Relaxed crystal structures

RbCuNiF6 (F-43m), relaxed in r2SCAN+U:
{"group": "F-43m", "cell": {"a": 7.836}, "sites": [["Cu", "4a", 0, 0, 0], ["Ni", "4b", 0.5, 0.5, 0.5], ["Rb", "4c", 0.25, 0.25, 0.25], ["F", "24f", 0.2451, 0, 0]]}

AgCuNiF6 (R3), relaxed in r2SCAN+U:
{"group": "R3", "cell": {"a": 5.414, "c": 13.211}, "sites": [["Cu", "3a", 0, 0, 0], ["Ni", "3a", 0, 0, 0.4991], ["Ag", "3a", 0, 0, 0.2495], ["F", "9b", -0.0068, 0.4369, 0.2507], ["F", "9b", 0.0063, 0.5606, 0.7483]]}

TlCuNiF6 (F-43m), relaxed in r2SCAN+U:
{"group": "F-43m", "cell": {"a": 7.856}, "sites": [["Cu", "4a", 0, 0, 0], ["Ni", "4b", 0.5, 0.5, 0.5], ["Tl", "4c", 0.25, 0.25, 0.25], ["F", "24f", 0.2472, 0, 0]]}

NaCuNiF6 (Pc), relaxed in r2SCAN+U:
{"group": "Pc", "cell": {"a": 5.235, "b": 5.373, "c": 9.147, "beta": 124.89}, "sites": [["Na", "2a", 0, 0.1946, 0], ["Cu", "2a", 0.2645, 0.2542, 0.7498], ["Ni", "2a", 0.7645, 0.2555, 0.2501], ["F", "2a", 0.0234, 0.4569, 0.2034], ["F", "2a", 0.1015, 0.2299, 0.5047], ["F", "2a", 0.4206, 0.2682, 0.9953], ["F", "2a", 0.5087, 0.0348, 0.2911], ["F", "2a", 0.6058, 0.4479, 0.7966], ["F", "2a", 0.9369, 0.0439, 0.7096]]}
